Relaxed structures from a DFT study of Y on Ru's site at the basal ⟨a⟩ edge dislocation in Ru (P63/mmc)

They can include metastable forms and reference structures, such as a clean host or a free molecule. Learned potentials proposed many of the starting structures, and made any amorphous part.

The defect in the dipole's cell (Ru743Y), relaxed in PBEsol with the first 500 atoms held:
744
Lattice="41.8698 0 0 0.0729 25.5336 2.3305 0 0 9.3219" pbc="T T T"
Ru 9.901 5.577 0.554
Ru 15.733 1.311 0.733
Ru 7.262 1.406 0.698
Ru 10.095 1.443 0.69
Ru 12.938 1.419 0.696
Ru 16.022 5.474 0.738
Ru 13.245 5.621 0.669
Ru 26.88 0.746 0.822
Ru 29.653 0.678 0.839
Ru 24.102 0.865 0.804
Ru 21.319 1.009 0.784
Ru 18.534 1.159 0.763
Ru 26.981 4.971 0.786
Ru 24.264 5.072 0.781
Ru 21.541 5.201 0.775
Ru 18.815 5.339 0.767
Ru 8.628 3.496 1.405
Ru 11.547 3.532 1.365
Ru 31.076 15.544 1.428
Ru 28.512 15.559 1.446
Ru 20.036 3.173 1.536
Ru 17.249 3.324 1.504
Ru 14.428 3.473 1.461
Ru 25.691 7.139 1.548
Ru 28.376 7.061 1.546
Ru 28.44 11.312 1.517
Ru 25.809 11.398 1.529
Ru 23.187 11.537 1.545
Ru 25.926 15.669 1.498
Ru 23.345 15.846 1.531
Ru 28.304 2.821 1.577
Ru 25.554 2.906 1.566
Ru 22.799 3.031 1.552
Ru 23.013 7.254 1.551
Ru 20.35 7.39 1.56
Ru 17.712 7.539 1.58
Ru 15.136 7.723 1.636
Ru 20.576 11.691 1.563
Ru 17.971 11.848 1.583
Ru 15.368 11.998 1.605
Ru 7.533 12.089 1.621
Ru 10.146 12.115 1.636
Ru 12.755 12.094 1.623
Ru 20.738 16.004 1.55
Ru 18.112 16.15 1.561
Ru 4.835 16.262 1.568
Ru 7.493 16.35 1.574
Ru 15.468 16.273 1.569
Ru 10.153 16.38 1.577
Ru 12.812 16.356 1.575
Ru 12.62 7.874 1.74
Ru 10.159 7.818 1.769
Ru 11.422 5.6 2.842
Ru 8.68 5.588 2.918
Ru 28.592 17.646 2.932
Ru 31.086 17.719 2.886
Ru 33.555 17.657 2.933
Ru 8.665 1.425 3.028
Ru 11.523 1.447 3.008
Ru 14.332 1.374 3.049
Ru 28.467 13.443 3.032
Ru 26.085 17.808 3.018
Ru 36.075 17.835 3.034
Ru 25.491 0.802 3.143
Ru 22.711 0.936 3.125
Ru 19.927 1.083 3.104
Ru 17.135 1.235 3.081
Ru 28.34 4.937 3.118
Ru 25.622 5.018 3.114
Ru 22.904 5.135 3.109
Ru 20.179 5.269 3.102
Ru 17.424 5.408 3.087
Ru 14.637 5.551 3.055
Ru 28.409 9.181 3.082
Ru 25.753 9.265 3.088
Ru 23.11 9.389 3.096
Ru 20.483 9.535 3.108
Ru 17.877 9.694 3.126
Ru 25.853 13.541 3.052
Ru 23.251 13.691 3.074
Ru 20.646 13.848 3.094
Ru 18.035 14.002 3.112
Ru 15.413 14.139 3.127
Ru 7.516 14.218 3.138
Ru 12.781 14.225 3.141
Ru 10.149 14.255 3.145
Ru 23.505 17.998 3.076
Ru 38.666 18.003 3.083
Ru 20.871 18.149 3.099
Ru 41.309 18.143 3.099
Ru 2.106 18.274 3.105
Ru 18.208 18.285 3.106
Ru 4.784 18.389 3.108
Ru 15.529 18.399 3.109
Ru 7.47 18.469 3.11
Ru 10.157 18.503 3.111
Ru 12.845 18.476 3.11
Ru 23.964 22.217 3.147
Ru 21.185 22.365 3.122
Ru 1.918 22.499 3.104
Ru 18.419 22.509 3.104
Ru 4.67 22.621 3.091
Ru 15.664 22.633 3.09
Ru 7.418 22.709 3.08
Ru 10.166 22.745 3.076
Ru 12.916 22.717 3.08
Ru 28.269 0.706 3.165
Ru 15.295 9.866 3.158
Ru 7.577 9.971 3.202
Ru 10.145 9.992 3.228
Ru 12.716 9.982 3.209
Ru 26.804 22.048 3.212
Ru 35.439 22.073 3.187
Ru 29.651 22.044 3.258
Ru 32.563 22.01 3.283
Ru 10.095 3.496 3.707
Ru 12.965 3.523 3.729
Ru 15.847 3.402 3.819
Ru 7.219 3.535 3.766
Ru 29.798 15.538 3.765
Ru 32.359 15.541 3.765
Ru 27.219 15.601 3.803
Ru 24.638 15.758 3.849
Ru 6.004 24.78 3.836
Ru 14.339 24.794 3.835
Ru 8.776 24.852 3.818
Ru 11.563 24.857 3.816
Ru 26.929 2.857 3.902
Ru 24.178 2.965 3.89
Ru 21.42 3.101 3.875
Ru 18.645 3.248 3.851
Ru 27.032 7.095 3.877
Ru 24.351 7.192 3.88
Ru 21.679 7.32 3.885
Ru 19.028 7.463 3.896
Ru 16.419 7.627 3.931
Ru 27.124 11.348 3.852
Ru 24.496 11.463 3.868
Ru 21.881 11.614 3.884
Ru 19.273 11.769 3.903
Ru 16.671 11.926 3.925
Ru 14.065 12.057 3.946
Ru 22.046 15.927 3.871
Ru 19.427 16.079 3.886
Ru 3.511 16.205 3.895
Ru 16.792 16.215 3.895
Ru 6.163 16.311 3.901
Ru 14.141 16.321 3.902
Ru 8.823 16.374 3.906
Ru 11.482 16.376 3.906
Ru 25.163 20.055 3.914
Ru 37.018 20.067 3.911
Ru 22.414 20.2 3.89
Ru 39.795 20.197 3.889
Ru 0.649 20.329 3.881
Ru 19.677 20.339 3.882
Ru 3.369 20.455 3.876
Ru 16.955 20.466 3.876
Ru 6.086 20.557 3.871
Ru 8.803 20.618 3.868
Ru 11.521 20.618 3.868
Ru 14.239 20.567 3.871
Ru 25.485 24.225 3.919
Ru 22.684 24.381 3.895
Ru 19.899 24.53 3.872
Ru 17.116 24.674 3.852
Ru 13.884 7.835 4.021
Ru 8.841 12.116 3.961
Ru 11.449 12.112 3.962
Ru 34.244 19.921 3.964
Ru 28.156 19.956 4.011
Ru 28.278 24.123 3.964
Ru 31.118 24.094 3.968
Ru 8.9 7.882 4.086
Ru 11.399 7.853 4.086
Ru 30.942 19.965 4.109
Ru 10.269 5.571 5.209
Ru 29.826 17.681 5.232
Ru 32.326 17.655 5.23
Ru 13.051 5.58 5.301
Ru 27.34 17.704 5.299
Ru 34.816 17.721 5.333
Ru 21.319 1.009 5.445
Ru 18.533 1.158 5.423
Ru 15.732 1.314 5.398
Ru 7.263 1.408 5.362
Ru 10.099 1.441 5.35
Ru 12.938 1.415 5.354
Ru 26.981 4.971 5.446
Ru 24.264 5.072 5.442
Ru 21.542 5.2 5.436
Ru 18.805 5.34 5.428
Ru 16.055 5.485 5.403
Ru 27.08 9.217 5.416
Ru 24.429 9.324 5.422
Ru 21.794 9.461 5.431
Ru 19.177 9.613 5.447
Ru 29.773 13.424 5.356
Ru 27.157 13.481 5.372
Ru 24.552 13.614 5.393
Ru 21.949 13.77 5.415
Ru 19.341 13.926 5.434
Ru 24.804 17.913 5.388
Ru 37.364 17.922 5.394
Ru 22.193 18.076 5.422
Ru 39.986 18.074 5.423
Ru 0.77 18.21 5.434
Ru 19.542 18.219 5.433
Ru 3.444 18.335 5.437
Ru 16.87 18.346 5.438
Ru 6.126 18.435 5.439
Ru 14.188 18.442 5.44
Ru 8.813 18.493 5.441
Ru 11.502 18.498 5.441
Ru 0.54 22.431 5.442
Ru 19.799 22.439 5.442
Ru 3.295 22.563 5.428
Ru 17.041 22.574 5.428
Ru 6.044 22.671 5.416
Ru 8.793 22.734 5.408
Ru 11.54 22.739 5.406
Ru 14.29 22.681 5.415
Ru 26.879 0.745 5.482
Ru 29.655 0.68 5.501
Ru 24.102 0.865 5.465
Ru 16.585 9.782 5.469
Ru 14.003 9.938 5.516
Ru 16.725 14.076 5.45
Ru 6.198 14.183 5.463
Ru 8.833 14.246 5.474
Ru 14.098 14.19 5.466
Ru 11.465 14.251 5.474
Ru 25.371 22.137 5.498
Ru 36.843 22.145 5.501
Ru 22.573 22.291 5.466
Ru 8.864 9.995 5.552
Ru 11.425 9.997 5.553
Ru 28.251 22.013 5.587
Ru 31.119 22.04 5.611
Ru 33.997 21.997 5.553
Ru 8.654 3.524 6.037
Ru 11.563 3.492 6.06
Ru 14.411 3.491 6.104
Ru 31.078 15.544 6.089
Ru 28.507 15.555 6.109
Ru 10.173 24.868 6.145
Ru 28.303 2.821 6.237
Ru 25.555 2.905 6.227
Ru 22.8 3.03 6.213
Ru 20.034 3.174 6.195
Ru 17.253 3.323 6.17
Ru 25.691 7.139 6.209
Ru 28.375 7.061 6.207
Ru 23.013 7.254 6.212
Ru 20.35 7.39 6.219
Ru 17.717 7.541 6.242
Ru 28.44 11.312 6.177
Ru 25.809 11.4 6.19
Ru 23.187 11.538 6.206
Ru 20.576 11.691 6.224
Ru 17.971 11.849 6.244
Ru 25.928 15.674 6.16
Ru 23.345 15.846 6.192
Ru 20.739 16.005 6.21
Ru 18.112 16.15 6.222
Ru 4.835 16.262 6.229
Ru 7.493 16.349 6.235
Ru 15.468 16.273 6.23
Ru 10.152 16.38 6.238
Ru 12.812 16.356 6.235
Ru 23.795 20.131 6.23
Ru 38.414 20.13 6.224
Ru 21.04 20.27 6.215
Ru 41.158 20.264 6.215
Ru 2.01 20.394 6.209
Ru 18.316 20.404 6.209
Ru 4.727 20.509 6.204
Ru 15.597 20.52 6.204
Ru 7.445 20.594 6.2
Ru 10.162 20.626 6.198
Ru 12.879 20.6 6.2
Ru 24.083 24.305 6.236
Ru 21.291 24.456 6.213
Ru 18.507 24.604 6.193
Ru 4.617 24.726 6.174
Ru 15.727 24.736 6.174
Ru 7.388 24.823 6.159
Ru 12.949 24.831 6.153
Ru 15.139 7.734 6.302
Ru 15.369 11.998 6.266
Ru 7.533 12.088 6.28
Ru 10.145 12.115 6.297
Ru 12.755 12.094 6.286
Ru 26.579 19.988 6.261
Ru 35.618 19.996 6.271
Ru 29.694 24.09 6.309
Ru 32.552 24.109 6.29
Ru 26.886 24.164 6.268
Ru 10.139 7.82 6.431
Ru 12.633 7.89 6.387
Ru 32.526 19.946 6.404
Ru 29.79 19.934 6.478
Ru 8.727 5.606 7.514
Ru 31.066 17.72 7.548
Ru 11.46 5.591 7.553
Ru 33.562 17.645 7.607
Ru 28.604 17.662 7.579
Ru 17.135 1.237 7.741
Ru 8.673 1.441 7.674
Ru 11.529 1.432 7.689
Ru 14.325 1.382 7.705
Ru 14.614 5.551 7.693
Ru 28.409 9.181 7.743
Ru 25.753 9.266 7.749
Ru 28.466 13.443 7.695
Ru 25.854 13.541 7.713
Ru 23.251 13.691 7.735
Ru 26.087 17.817 7.684
Ru 36.074 17.832 7.694
Ru 23.509 18.001 7.739
Ru 38.669 18.001 7.742
Ru 7.418 22.709 7.742
Ru 10.167 22.744 7.737
Ru 12.915 22.716 7.74
Ru 28.265 0.705 7.822
Ru 25.493 0.8 7.807
Ru 22.712 0.935 7.785
Ru 19.926 1.083 7.765
Ru 28.34 4.937 7.779
Ru 25.622 5.018 7.775
Ru 22.904 5.135 7.77
Ru 20.178 5.269 7.763
Ru 17.427 5.41 7.752
Ru 23.109 9.389 7.757
Ru 20.483 9.535 7.768
Ru 17.878 9.694 7.788
Ru 15.296 9.871 7.82
Ru 20.646 13.849 7.755
Ru 18.035 14.002 7.772
Ru 15.413 14.14 7.789
Ru 7.516 14.219 7.8
Ru 12.781 14.225 7.801
Ru 10.149 14.255 7.806
Ru 20.871 18.149 7.758
Ru 41.309 18.143 7.761
Ru 2.105 18.275 7.767
Ru 18.207 18.285 7.767
Ru 4.785 18.389 7.769
Ru 15.53 18.399 7.77
Ru 7.469 18.47 7.771
Ru 10.158 18.503 7.772
Ru 12.845 18.476 7.771
Ru 23.968 22.215 7.813
Ru 21.182 22.366 7.782
Ru 1.919 22.499 7.765
Ru 18.419 22.508 7.765
Ru 4.671 22.622 7.751
Ru 15.664 22.633 7.752
Ru 7.572 9.978 7.861
Ru 10.147 9.992 7.889
Ru 12.711 9.979 7.872
Ru 32.588 22.04 7.914
Ru 26.789 22.065 7.855
Ru 35.429 22.061 7.863
Ru 29.669 22.006 7.952
Ru 7.233 3.523 8.403
Ru 10.09 3.501 8.373
Ru 12.978 3.547 8.415
Ru 29.799 15.545 8.422
Ru 32.359 15.534 8.429
Ru 21.419 3.101 8.536
Ru 18.647 3.249 8.515
Ru 15.836 3.402 8.469
Ru 27.032 7.094 8.539
Ru 24.351 7.193 8.541
Ru 21.679 7.32 8.545
Ru 27.124 11.346 8.514
Ru 24.496 11.464 8.529
Ru 21.881 11.613 8.545
Ru 27.218 15.601 8.463
Ru 24.641 15.761 8.508
Ru 22.045 15.927 8.533
Ru 19.428 16.078 8.547
Ru 39.789 20.197 8.549
Ru 0.649 20.33 8.542
Ru 19.678 20.338 8.543
Ru 3.37 20.455 8.537
Ru 16.956 20.466 8.537
Ru 6.086 20.557 8.532
Ru 8.803 20.615 8.529
Ru 11.521 20.622 8.529
Ru 14.238 20.566 8.532
Ru 19.899 24.531 8.533
Ru 17.116 24.675 8.513
Ru 6.003 24.781 8.498
Ru 8.778 24.85 8.479
Ru 14.338 24.793 8.495
Ru 11.565 24.858 8.479
Ru 26.929 2.857 8.563
Ru 24.178 2.964 8.551
Ru 19.03 7.463 8.559
Ru 16.42 7.631 8.595
Ru 19.273 11.769 8.564
Ru 16.671 11.928 8.587
Ru 8.841 12.112 8.62
Ru 11.449 12.118 8.625
Ru 14.064 12.053 8.607
Ru 3.511 16.204 8.556
Ru 16.792 16.216 8.557
Ru 6.163 16.312 8.562
Ru 14.141 16.32 8.564
Ru 8.823 16.373 8.567
Ru 11.483 16.377 8.567
Ru 27.972 19.916 8.646
Ru 34.109 19.956 8.64
Ru 25.195 20.064 8.578
Ru 37.046 20.061 8.569
Ru 22.405 20.2 8.551
Ru 28.279 24.119 8.621
Ru 31.122 24.092 8.628
Ru 25.484 24.228 8.584
Ru 22.684 24.38 8.554
Ru 13.888 7.837 8.66
Ru 8.905 7.877 8.739
Ru 11.405 7.865 8.753
Ru 31.312 19.96 8.766
Ru 29.821 17.669 9.887
Ru 32.321 17.66 9.899
Ru 29.773 13.418 10.015
Ru 27.158 13.485 10.033
Ru 27.336 17.702 9.981
Ru 34.813 17.72 9.978
Ru 24.803 17.91 10.046
Ru 27.08 9.218 10.076
Ru 24.429 9.323 10.083
Ru 21.794 9.461 10.093
Ru 19.177 9.613 10.107
Ru 16.581 9.779 10.133
Ru 24.551 13.611 10.053
Ru 21.949 13.771 10.076
Ru 19.341 13.926 10.095
Ru 16.725 14.075 10.112
Ru 6.198 14.181 10.124
Ru 8.833 14.248 10.134
Ru 11.465 14.249 10.136
Ru 14.098 14.192 10.126
Ru 37.364 17.924 10.055
Ru 22.192 18.076 10.081
Ru 39.985 18.074 10.086
Ru 0.77 18.21 10.094
Ru 19.542 18.219 10.095
Ru 3.444 18.335 10.098
Ru 16.87 18.346 10.099
Ru 6.126 18.434 10.101
Ru 14.188 18.444 10.101
Ru 8.813 18.495 10.102
Ru 11.502 18.497 10.102
Ru 22.571 22.291 10.124
Ru 0.54 22.431 10.102
Ru 19.8 22.439 10.104
Ru 3.295 22.563 10.089
Ru 17.041 22.575 10.089
Ru 6.044 22.671 10.077
Ru 8.793 22.735 10.068
Ru 11.541 22.739 10.069
Ru 14.289 22.68 10.076
Ru 14.004 9.938 10.177
Ru 8.863 10.001 10.21
Ru 11.424 9.991 10.218
Ru 28.238 21.991 10.223
Ru 33.982 22.011 10.238
Ru 25.381 22.137 10.17
Ru 36.852 22.145 10.153
Ru 31.124 22.035 10.268
Ru 4.617 24.724 10.837
Ru 15.725 24.739 10.833
Ru 7.392 24.823 10.816
Ru 12.953 24.833 10.817
Ru 10.167 24.869 10.807
Ru 26.602 19.988 10.945
Ru 35.639 19.993 10.914
Ru 23.791 20.129 10.887
Ru 38.411 20.131 10.888
Ru 21.041 20.27 10.877
Ru 41.159 20.264 10.876
Ru 2.01 20.394 10.87
Ru 18.316 20.404 10.87
Ru 4.728 20.509 10.865
Ru 15.597 20.52 10.865
Ru 7.445 20.593 10.861
Ru 10.162 20.626 10.859
Ru 12.88 20.6 10.861
Ru 26.892 24.157 10.934
Ru 24.082 24.303 10.898
Ru 21.292 24.456 10.874
Ru 18.506 24.604 10.854
Ru 29.687 24.105 10.951
Ru 32.544 24.093 10.967
Ru 29.75 19.946 11.086
Ru 32.478 19.928 11.131
Ru 4.474 1.297 0.74
Ru 4.181 5.47 0.749
Ru 7.107 5.578 0.681
Ru 32.437 0.682 0.839
Ru 35.209 0.745 0.82
Ru 37.987 0.857 0.808
Ru 40.771 0.997 0.789
Ru 1.683 1.144 0.763
Ru 29.696 4.914 0.788
Ru 32.409 4.918 0.788
Ru 35.123 4.971 0.783
Ru 37.84 5.056 0.791
Ru 40.581 5.183 0.785
Ru 1.442 5.331 0.765
Ru 0.203 3.16 1.538
Ru 2.971 3.309 1.514
Ru 5.792 3.469 1.457
Ru 31.058 7.032 1.545
Ru 33.737 7.064 1.546
Ru 31.07 11.281 1.512
Ru 33.702 11.317 1.518
Ru 36.332 11.413 1.531
Ru 38.962 11.55 1.548
Ru 33.649 15.557 1.456
Ru 36.229 15.688 1.505
Ru 38.817 15.857 1.536
Ru 41.431 16.002 1.55
Ru 31.047 2.79 1.581
Ru 33.795 2.821 1.576
Ru 36.537 2.899 1.567
Ru 39.3 3.026 1.557
Ru 36.427 7.142 1.556
Ru 39.115 7.255 1.552
Ru 41.79 7.387 1.563
Ru 2.566 7.53 1.576
Ru 5.154 7.699 1.622
Ru 41.584 11.696 1.56
Ru 2.32 11.84 1.58
Ru 4.923 11.985 1.602
Ru 2.191 16.141 1.561
Ru 7.665 7.888 1.709
Ru 5.605 5.536 3.046
Ru 31.076 13.421 3.021
Ru 33.687 13.449 3.037
Ru 36.594 0.794 3.143
Ru 39.379 0.928 3.124
Ru 0.295 1.068 3.104
Ru 3.076 1.219 3.083
Ru 5.878 1.364 3.05
Ru 31.053 4.908 3.118
Ru 33.769 4.937 3.116
Ru 36.48 5.004 3.114
Ru 39.209 5.137 3.131
Ru 0.076 5.251 3.102
Ru 2.811 5.399 3.092
Ru 31.065 9.158 3.078
Ru 33.724 9.187 3.081
Ru 36.377 9.286 3.088
Ru 39.031 9.387 3.113
Ru 41.67 9.549 3.106
Ru 2.409 9.685 3.121
Ru 4.995 9.851 3.15
Ru 36.297 13.559 3.052
Ru 38.904 13.698 3.079
Ru 41.518 13.855 3.094
Ru 2.261 13.994 3.111
Ru 4.884 14.129 3.126
Ru 38.25 22.213 3.148
Ru 41.03 22.359 3.12
Ru 31.043 0.666 3.172
Ru 33.826 0.706 3.159
Ru 4.379 3.385 3.817
Ru 37.734 7.193 3.815
Ru 40.491 7.321 3.818
Ru 29.755 11.287 3.844
Ru 32.386 11.291 3.844
Ru 34.94 15.614 3.812
Ru 29.676 2.796 3.911
Ru 32.422 2.798 3.91
Ru 35.166 2.853 3.902
Ru 37.923 2.939 3.874
Ru 40.681 3.072 3.859
Ru 1.584 3.233 3.858
Ru 29.717 7.038 3.876
Ru 32.397 7.041 3.875
Ru 35.088 7.097 3.878
Ru 1.242 7.457 3.895
Ru 3.867 7.609 3.92
Ru 35.018 11.358 3.855
Ru 37.653 11.498 3.854
Ru 40.273 11.641 3.87
Ru 1.017 11.77 3.901
Ru 3.621 11.916 3.922
Ru 6.227 12.044 3.942
Ru 37.519 15.78 3.852
Ru 40.12 15.934 3.873
Ru 0.874 16.077 3.887
Ru 36.745 24.231 3.92
Ru 39.541 24.373 3.893
Ru 0.453 24.52 3.873
Ru 3.231 24.66 3.855
Ru 6.41 7.811 3.983
Ru 33.951 24.122 3.957
Ru 40.773 1.001 5.446
Ru 1.688 1.141 5.425
Ru 4.476 1.293 5.398
Ru 29.696 4.917 5.45
Ru 32.403 4.914 5.449
Ru 35.117 4.957 5.447
Ru 37.8 4.986 5.422
Ru 40.628 5.118 5.416
Ru 1.443 5.321 5.429
Ru 4.216 5.463 5.406
Ru 6.978 5.612 5.356
Ru 29.736 9.161 5.411
Ru 32.388 9.162 5.41
Ru 35.046 9.235 5.415
Ru 37.672 9.419 5.398
Ru 1.114 9.62 5.444
Ru 40.385 9.557 5.406
Ru 32.378 13.421 5.356
Ru 34.991 13.499 5.374
Ru 37.601 13.627 5.396
Ru 40.212 13.781 5.416
Ru 0.956 13.927 5.433
Ru 3.572 14.064 5.449
Ru 32.438 0.679 5.499
Ru 35.205 0.742 5.481
Ru 37.986 0.861 5.464
Ru 3.713 9.764 5.465
Ru 6.283 9.926 5.505
Ru 39.645 22.289 5.46
Ru 5.784 3.458 6.131
Ru 33.644 15.564 6.115
Ru 31.048 2.789 6.242
Ru 33.789 2.818 6.24
Ru 36.527 2.882 6.238
Ru 39.3 3.033 6.216
Ru 0.214 3.144 6.21
Ru 2.98 3.309 6.172
Ru 31.059 7.032 6.207
Ru 33.739 7.064 6.201
Ru 36.35 7.133 6.213
Y 39.113 7.252 6.215
Ru 41.864 7.387 6.224
Ru 2.57 7.527 6.228
Ru 31.069 11.281 6.172
Ru 33.697 11.321 6.18
Ru 36.323 11.432 6.2
Ru 38.962 11.541 6.207
Ru 41.59 11.714 6.23
Ru 2.324 11.843 6.242
Ru 36.23 15.689 6.167
Ru 38.817 15.842 6.194
Ru 41.431 16.005 6.213
Ru 2.191 16.141 6.222
Ru 38.146 24.3 6.235
Ru 40.931 24.445 6.214
Ru 1.843 24.588 6.195
Ru 5.153 7.697 6.281
Ru 4.923 11.986 6.263
Ru 35.338 24.16 6.268
Ru 7.674 7.877 6.383
Ru 3.077 1.22 7.745
Ru 5.874 1.361 7.714
Ru 5.581 5.54 7.725
Ru 31.067 9.157 7.739
Ru 33.725 9.187 7.744
Ru 36.397 9.265 7.743
Ru 31.075 13.421 7.682
Ru 33.686 13.448 7.697
Ru 36.299 13.551 7.717
Ru 38.905 13.704 7.74
Ru 31.048 0.665 7.833
Ru 33.822 0.707 7.825
Ru 36.596 0.801 7.804
Ru 39.379 0.931 7.789
Ru 0.292 1.072 7.767
Ru 31.055 4.909 7.779
Ru 33.768 4.937 7.78
Ru 36.501 5.023 7.771
Ru 39.213 5.052 7.827
Ru 0.05 5.269 7.761
Ru 2.815 5.399 7.753
Ru 39.03 9.485 7.806
Ru 41.653 9.524 7.761
Ru 2.408 9.687 7.784
Ru 4.993 9.847 7.811
Ru 41.515 13.845 7.758
Ru 2.261 13.994 7.772
Ru 4.884 14.128 7.787
Ru 38.256 22.217 7.805
Ru 41.027 22.356 7.782
Ru 40.701 3.075 8.545
Ru 1.581 3.239 8.516
Ru 4.372 3.386 8.488
Ru 29.717 7.039 8.537
Ru 32.399 7.039 8.539
Ru 35.087 7.098 8.54
Ru 29.755 11.288 8.504
Ru 32.385 11.288 8.505
Ru 35.02 11.352 8.514
Ru 37.639 11.497 8.539
Ru 34.939 15.612 8.472
Ru 37.52 15.775 8.514
Ru 40.121 15.933 8.534
Ru 0.873 16.073 8.548
Ru 0.452 24.516 8.535
Ru 3.233 24.66 8.516
Ru 29.676 2.797 8.571
Ru 32.42 2.798 8.572
Ru 35.17 2.859 8.563
Ru 37.903 2.941 8.559
Ru 37.73 7.191 8.609
Ru 40.496 7.323 8.615
Ru 1.245 7.457 8.553
Ru 3.866 7.607 8.585
Ru 40.284 11.64 8.55
Ru 1.016 11.764 8.562
Ru 3.621 11.913 8.582
Ru 6.225 12.048 8.604
Ru 33.952 24.124 8.622
Ru 36.745 24.226 8.579
Ru 39.542 24.387 8.555
Ru 6.413 7.812 8.659
Ru 32.379 13.424 10.019
Ru 34.995 13.49 10.035
Ru 29.736 9.16 10.072
Ru 32.393 9.163 10.072
Ru 35.05 9.225 10.073
Ru 37.706 9.344 10.09
Ru 40.354 9.479 10.099
Ru 1.11 9.61 10.101
Ru 3.706 9.764 10.125
Ru 37.603 13.631 10.061
Ru 40.211 13.781 10.082
Ru 0.954 13.923 10.094
Ru 3.571 14.063 10.11
Ru 39.642 22.287 10.123
Ru 6.285 9.924 10.167
Ru 35.344 24.165 10.926
Ru 38.144 24.301 10.896
Ru 40.932 24.445 10.875
Ru 1.843 24.59 10.855
